Relaxed point defects in TaTi2Si6 (C222)

Each is one defect in a periodic cell, named by the atoms that it adds and removes. Nearby atoms may have rearranged, and its site needn't be the most stable one. Unless it was free, the lattice is the bulk crystal's, which may come from another functional.

One Ti vacancy (Si48Ta8Ti15), relaxed in r2SCAN:
71
Lattice="0 8.1725 -6.5631 9.4743 0 6.5631 18.9486 -16.3449 13.1262" pbc="T T T"
Ti 1.194 6.159 -4.373
Si 3.485 3.428 -2.203
Si 5.999 4.738 -2.207
Si 5.844 7.521 -2.207
Ta 2.368 0.01 0.001
Si 4.74 1.328 -0.014
Si 7.124 2.754 -0.004
Ta 9.465 4.114 0.027
Si 7.11 5.428 -0.001
Si 9.48 6.849 0.005
Ti 10.649 -2.073 2.19
Ti 5.921 -2.043 2.173
Si 8.356 -0.651 2.204
Si 3.607 -0.649 2.209
Si 5.874 0.661 2.203
Si 10.587 0.654 2.214
Ti 8.3 2.038 2.179
Si 10.73 3.432 2.214
Si 12.954 -4.758 4.341
Si 8.234 -4.751 4.362
Si 10.721 -3.454 4.373
Si 15.442 -3.425 4.353
Ti 13.023 -2.058 4.389
Ti 8.29 -2.046 4.382
Si 10.6 -0.676 4.362
Si 15.349 -0.661 4.353
Si 8.358 0.658 4.36
Si 13.072 0.664 4.357
Ti 10.659 2.043 4.388
Ti 15.403 2.043 4.384
Si 9.552 -6.78 6.495
Si 11.765 -5.479 6.495
Si 16.578 -5.414 6.549
Ta 14.189 -4.101 6.549
Ta 16.602 0.015 6.549
Ta 11.852 -8.2 6.59
Ta 16.585 -8.168 6.575
Si 14.193 -6.84 6.559
Ta 18.949 -4.097 6.564
Si 16.573 -2.76 6.558
Si 11.841 -2.747 6.569
Si 14.219 -1.327 6.558
Si 18.95 -1.34 6.569
Ti 15.396 -10.216 8.738
Ti 13.017 -6.124 8.742
Ti 17.728 -6.137 8.718
Si 13.084 -8.829 8.783
Si 17.838 -8.831 8.768
Si 15.323 -7.512 8.768
Si 20.091 -7.417 8.819
Si 20.175 -4.842 8.819
Si 15.444 -4.747 8.766
Si 12.961 -3.436 8.767
Si 17.71 -3.437 8.772
Si 17.719 -12.922 10.92
Si 20.192 -11.583 10.925
Ti 22.501 -10.213 10.945
Si 20.071 -8.805 10.936
Si 17.838 -7.5 10.904
Si 22.558 -7.507 10.925
Ti 24.863 -6.129 10.947
Ti 17.768 -10.2 10.952
Si 18.952 -15.018 13.124
Si 21.314 -13.585 13.124
Ta 23.681 -12.263 13.138
Si 21.312 -10.935 13.132
Si 23.682 -9.515 13.125
Ti 22.538 -14.295 15.281
Si 24.943 -12.919 15.331
Si 22.428 -11.6 15.331
Si 27.181 -11.602 15.346

One Ta vacancy (Si48Ta7Ti16), relaxed in r2SCAN:
71
Lattice="0 8.1725 -6.5631 9.4743 0 6.5631 18.9486 -16.3449 13.1262" pbc="T T T"
Ti 1.189 6.123 -4.382
Si 3.493 3.434 -2.21
Si 5.991 4.748 -2.207
Si 5.851 7.501 -2.203
Ta 2.372 -0.006 0.006
Ta 7.102 0.006 0.006
Si 4.722 1.345 -0.003
Si 7.103 2.753 -0.002
Si 7.103 5.42 0.002
Ti 5.959 -2.049 2.163
Ti 10.679 -2.023 2.202
Si 3.624 -0.672 2.203
Si 8.358 -0.684 2.196
Si 5.851 0.672 2.203
Si 10.597 0.659 2.2
Ti 8.286 2.05 2.181
Si 10.735 3.439 2.199
Si 8.214 -4.733 4.364
Si 12.958 -4.748 4.356
Si 10.735 -3.439 4.364
Si 15.456 -3.434 4.353
Ti 8.286 -2.05 4.382
Ti 13.014 -2.039 4.376
Si 10.597 -0.659 4.363
Si 15.335 -0.666 4.363
Si 8.358 0.684 4.368
Si 13.088 0.666 4.363
Ti 10.679 2.023 4.361
Ti 15.409 2.039 4.376
Si 9.474 -6.847 6.563
Si 14.226 -6.827 6.566
Si 11.846 -5.42 6.565
Si 16.617 -5.406 6.569
Ta 9.474 -4.086 6.563
Ta 14.231 -4.086 6.563
Si 11.846 -2.753 6.562
Si 16.617 -2.767 6.557
Si 9.474 -1.325 6.563
Si 14.226 -1.345 6.56
Si 20.096 -4.702 8.708
Si 17.801 -3.471 8.708
Ti 15.409 -10.212 8.75
Si 13.088 -8.839 8.764
Si 17.825 -8.832 8.763
Si 15.335 -7.506 8.764
Si 20.065 -7.488 8.759
Ti 13.014 -6.133 8.75
Ti 17.743 -6.15 8.765
Si 15.456 -4.738 8.773
Si 12.958 -3.424 8.77
Ti 17.743 -10.195 10.924
Si 20.065 -8.856 10.931
Si 17.825 -7.513 10.926
Si 22.572 -7.501 10.923
Ti 20.137 -6.123 10.945
Si 17.801 -12.874 10.981
Si 20.096 -11.643 10.981
Ti 22.464 -10.221 10.963
Ti 24.907 -6.124 10.963
Si 18.949 -15.012 13.126
Si 21.281 -13.578 13.12
Ta 23.666 -12.259 13.126
Si 21.281 -10.939 13.132
Si 18.949 -9.505 13.126
Si 23.671 -9.518 13.129
Ta 21.32 -8.166 13.12
Ta 26.051 -8.179 13.12
Ti 22.464 -14.296 15.289
Si 24.939 -12.921 15.333
Si 22.441 -11.607 15.336
Si 27.162 -11.612 15.325

One Si vacancy (Si47Ta8Ti16), relaxed in r2SCAN:
71
Lattice="0 8.1725 -6.5631 9.4743 0 6.5631 18.9486 -16.3449 13.1262" pbc="T T T"
Ti 1.199 6.13 -4.392
Si 3.469 3.415 -2.192
Si 5.975 4.74 -2.209
Si 5.852 7.511 -2.215
Ta 7.107 0.006 -0.002
Si 4.728 1.341 -0.004
Si 7.106 2.751 -0.007
Si 7.104 5.416 -0.002
Ti 5.915 -2.048 2.175
Ti 10.646 -2.03 2.197
Si 3.622 -0.662 2.215
Si 8.341 -0.65 2.212
Si 5.867 0.662 2.2
Si 10.596 0.671 2.21
Ti 8.29 2.049 2.175
Si 10.714 3.422 2.215
Si 8.235 -4.751 4.348
Si 8.277 0.655 4.318
Si 12.958 -4.741 4.363
Si 10.721 -3.427 4.356
Si 15.453 -3.412 4.357
Ti 8.275 -2.042 4.392
Ti 13.018 -2.035 4.39
Si 15.339 -0.659 4.353
Si 10.575 -0.623 4.408
Si 13.098 0.662 4.362
Ti 10.63 2.033 4.408
Ti 15.396 2.041 4.379
Si 16.668 -5.479 6.529
Ta 11.842 -8.167 6.565
Si 9.474 -6.838 6.563
Si 14.22 -6.832 6.567
Si 11.843 -5.421 6.57
Ta 9.474 -4.088 6.563
Ta 14.224 -4.091 6.563
Si 11.845 -2.757 6.565
Si 16.581 -2.749 6.554
Si 9.474 -1.347 6.563
Si 14.208 -1.326 6.567
Ta 11.872 -0.018 6.573
Ti 15.405 -10.207 8.736
Si 17.848 -8.796 8.718
Ti 13.026 -6.131 8.747
Ti 17.793 -6.139 8.718
Si 13.084 -8.832 8.773
Si 15.325 -7.51 8.764
Si 20.146 -7.517 8.808
Si 15.479 -4.757 8.755
Si 20.177 -4.755 8.752
Si 12.974 -3.432 8.772
Si 17.691 -3.413 8.765
Si 17.72 -12.928 10.938
Si 20.206 -11.585 10.924
Ti 17.776 -10.202 10.929
Si 20.082 -8.823 10.914
Si 17.827 -7.501 10.917
Si 22.556 -7.511 10.926
Ti 24.85 -6.117 10.941
Ti 22.508 -10.22 10.951
Ti 20.132 -6.123 10.952
Ta 23.673 -12.263 13.126
Ta 18.949 -12.196 13.126
Si 21.316 -10.922 13.136
Si 18.949 -9.486 13.126
Si 23.689 -9.499 13.123
Ta 26.025 -8.19 13.116
Si 21.229 -13.651 13.16
Ti 22.521 -14.29 15.312
Si 24.939 -12.913 15.326
Si 22.444 -11.585 15.332
Si 27.176 -11.6 15.334
